Relaxed structures from a DFT study of Ni on Ti's site in TiO2 (I41/amd)

They can include metastable forms and reference structures, such as a clean host or a free molecule. Learned potentials proposed many of the starting structures, and made any amorphous part.

A periodic cell (NiO108Ti53, charge -2, net moment 2 μB), relaxed in r2SCAN:
162
Lattice="-3.7774 7.5549 9.5809 -7.5549 3.7774 -9.5809 -13.221 -1.8887 4.7904" pbc="T T T"
Ti -9.449 3.755 -7.196
O -11.334 3.787 -6.783
O -7.554 3.777 -6.781
O -13.222 3.764 -5.201
O -9.441 3.763 -5.204
Ti -15.11 3.777 -4.79
Ti -11.33 3.796 -4.783
Ti -7.558 3.779 -4.798
O -18.869 1.892 -4.381
O -15.097 1.888 -4.379
O -11.326 1.877 -4.386
O -7.55 1.886 -4.384
O -3.776 1.894 -4.383
O -11.331 5.643 -4.398
O -7.555 5.66 -4.383
O -18.895 3.778 -2.805
O -15.12 3.776 -2.805
O -11.333 3.761 -2.814
O -7.552 3.773 -2.809
O -11.333 7.5 -2.82
Ti -18.884 1.871 -2.405
Ti -15.103 1.885 -2.395
Ti -11.334 1.903 -2.405
Ti -7.555 1.884 -2.399
Ti -3.776 1.886 -2.395
Ti -15.11 5.666 -2.393
Ti -11.333 5.708 -2.407
Ti -7.553 5.663 -2.395
O -16.999 1.896 -1.985
O -13.223 1.888 -1.992
O -9.442 1.887 -1.987
O -5.671 1.894 -1.984
O -9.434 5.65 -1.981
O -17.006 5.662 -1.983
O -13.231 5.651 -1.984
O -18.887 1.887 -0.411
O -15.112 1.901 -0.41
O -11.331 1.905 -0.411
O -7.558 1.892 -0.41
O -3.784 1.887 -0.407
O -18.892 5.661 -0.408
O -15.118 5.67 -0.408
O -11.332 5.679 -0.405
O -7.549 5.665 -0.406
O -11.333 9.443 -0.313
Ti -17.001 1.893 -0.002
Ti -13.221 1.876 0.01
Ti -9.451 1.893 -0.001
Ti -5.671 1.891 0.004
Ti -1.887 1.888 0.002
Ti -20.784 5.672 0.003
Ti -17.003 5.672 0.002
Ti -13.22 5.667 0.001
Ti -9.45 5.673 -0.002
Ti -5.668 5.668 0.009
Ti -13.182 9.441 -0.041
Ti -9.49 9.443 -0.043
O -13.221 0.025 0.393
O -9.448 0.007 0.409
O -5.68 0.002 0.412
O -1.907 0.002 0.408
O -17.002 3.779 0.412
O -13.224 3.791 0.406
O -9.44 3.781 0.409
O -5.665 3.777 0.412
O -17.015 7.552 0.413
O -13.24 7.555 0.408
O -9.423 7.553 0.41
O -17.004 1.892 1.985
O -13.221 1.909 1.978
O -9.44 1.895 1.984
O -5.674 1.888 1.986
O -1.882 1.887 1.984
O -20.76 5.656 1.983
O -16.998 5.664 1.988
O -13.217 5.671 1.985
O -9.448 5.667 1.986
O -5.667 5.664 1.992
O -16.998 9.444 1.993
O -13.229 9.444 1.997
O -9.435 9.444 1.999
Ti -13.222 -0.042 2.382
Ti -9.444 -0.001 2.394
Ti -5.663 -0.008 2.396
Ti -16.995 3.777 2.4
Ti -13.22 3.767 2.387
Ti -9.437 3.784 2.396
Ti -5.65 3.773 2.406
Ti -20.819 7.555 2.408
Ti -17.014 7.556 2.407
Ti -13.229 7.56 2.387
Ti -9.434 7.569 2.391
O -15.12 0.019 2.808
O -11.325 0.021 2.809
O -7.555 0.01 2.806
O -18.884 3.774 2.81
O -15.11 3.784 2.807
O -11.331 3.784 2.807
O -7.556 3.784 2.806
O -3.779 3.768 2.793
O -7.554 7.548 2.807
O -22.61 7.555 2.821
O -18.871 7.555 2.815
O -15.107 7.552 2.805
O -11.33 7.559 2.802
O -13.222 -0.011 4.386
O -9.44 -0.004 4.383
O -16.996 3.772 4.385
O -13.22 3.771 4.384
O -9.444 3.773 4.383
O -5.67 3.758 4.382
O -16.987 7.547 4.388
O -13.216 7.547 4.381
O -20.754 7.553 4.399
O -9.442 7.554 4.382
Ti -11.338 -0.002 4.788
Ti -15.107 3.781 4.801
Ti -11.336 3.78 4.791
Ti -7.554 3.782 4.794
Ti -3.778 3.823 4.835
Ti -18.907 7.552 4.784
Ti -15.114 7.558 4.791
Ti -11.337 7.551 4.781
Ti -7.555 7.552 4.79
O -3.778 5.666 5.104
O -15.11 1.887 5.201
O -11.329 1.888 5.199
O -7.552 1.885 5.199
O -18.874 5.662 5.205
O -15.103 5.66 5.201
O -11.327 5.664 5.198
O -7.544 5.666 5.196
O -15.115 3.774 6.78
O -11.339 3.775 6.776
O -7.577 3.769 6.773
O -18.897 7.556 6.785
O -15.108 7.551 6.777
O -11.339 7.554 6.775
O -7.575 7.564 6.774
Ti -15.124 1.878 7.191
Ti -11.34 1.881 7.186
Ti -18.866 5.671 7.198
Ti -15.116 5.673 7.195
Ti -11.323 5.664 7.195
Ti -7.514 5.667 7.2
Ni -3.779 5.667 7.186
O -13.223 1.892 7.596
O -17 5.673 7.585
O -13.227 5.662 7.597
O -9.465 5.666 7.604
O -5.724 5.666 7.61
O -15.108 1.867 9.172
O -18.89 5.684 9.174
O -15.111 5.685 9.174
O -11.347 5.668 9.176
O -7.581 5.666 9.189
Ti -16.997 5.626 9.623
Ti -13.223 5.664 9.581
Ti -9.432 5.665 9.572
O -13.235 3.776 9.987
O -16.999 5.723 11.553
O -13.207 5.676 11.566
